Relaxed point defects in ZnMn3Te4 (P-43m)

Each is one defect in a periodic cell, named by the atoms that it adds and removes. Nearby atoms may have rearranged, and its site needn't be the most stable one. Unless it was free, the lattice is the bulk crystal's, which may come from another functional.

One Te vacancy (Mn24Te31Zn8), relaxed in r2SCAN+rVV10:
63
Lattice="0 12.4487 0 12.4487 0 0 12.4487 12.4487 -12.4688" pbc="T T T"
Zn 18.638 18.635 -12.457
Zn 18.597 12.456 -12.434
Mn 21.817 15.589 -12.386
Zn 12.477 18.59 -12.445
Mn 15.598 21.814 -12.39
Mn 15.284 15.235 -11.908
Te 20.186 13.988 -10.925
Te 17.112 17.091 -10.92
Te 13.996 20.184 -10.927
Te 20.163 20.172 -10.895
Te 23.337 23.319 -10.912
Te 16.98 11.113 -10.83
Te 11.1 16.998 -10.837
Mn 15.217 13.09 -9.709
Mn 13 15.241 -9.611
Mn 18.608 9.428 -9.378
Mn 9.365 12.519 -9.354
Mn 9.421 18.623 -9.403
Mn 12.542 9.364 -9.314
Mn 18.697 15.596 -9.295
Mn 15.606 18.682 -9.334
Te 14.079 11.119 -7.935
Te 11.096 14.052 -7.916
Te 20.215 10.953 -7.794
Te 17.099 13.993 -7.822
Te 14.004 17.096 -7.815
Te 10.959 20.212 -7.791
Te 17.172 7.793 -7.746
Te 7.805 17.174 -7.742
Mn 9.35 9.347 -6.259
Mn 15.521 9.433 -6.313
Zn 12.48 12.459 -6.309
Zn 18.638 12.47 -6.283
Mn 9.423 15.526 -6.287
Zn 12.472 18.637 -6.277
Zn 6.254 6.251 -6.208
Mn 15.61 15.597 -6.22
Te 4.728 4.723 -4.652
Te 14.024 7.725 -4.743
Te 7.784 7.779 -4.673
Te 10.949 10.946 -4.733
Te 17.133 10.951 -4.701
Te 7.721 14.014 -4.733
Te 13.993 13.987 -4.72
Te 10.962 17.127 -4.694
Mn 12.442 9.277 -3.162
Mn 9.286 12.442 -3.177
Mn 12.539 3.139 -3.083
Mn 9.353 6.199 -3.121
Mn 6.208 9.35 -3.098
Mn 3.145 12.523 -3.113
Mn 6.169 3.072 -3.02
Mn 3.071 6.165 -3.046
Te 14.017 10.873 -1.589
Te 10.886 14.011 -1.577
Te 7.767 4.675 -1.504
Te 10.955 7.708 -1.509
Te 4.682 7.76 -1.509
Te 7.723 10.946 -1.503
Te 4.549 1.604 -1.355
Te 1.629 4.543 -1.353
Zn 12.091 12.077 -0.376
Mn 9.288 9.274 -0.011
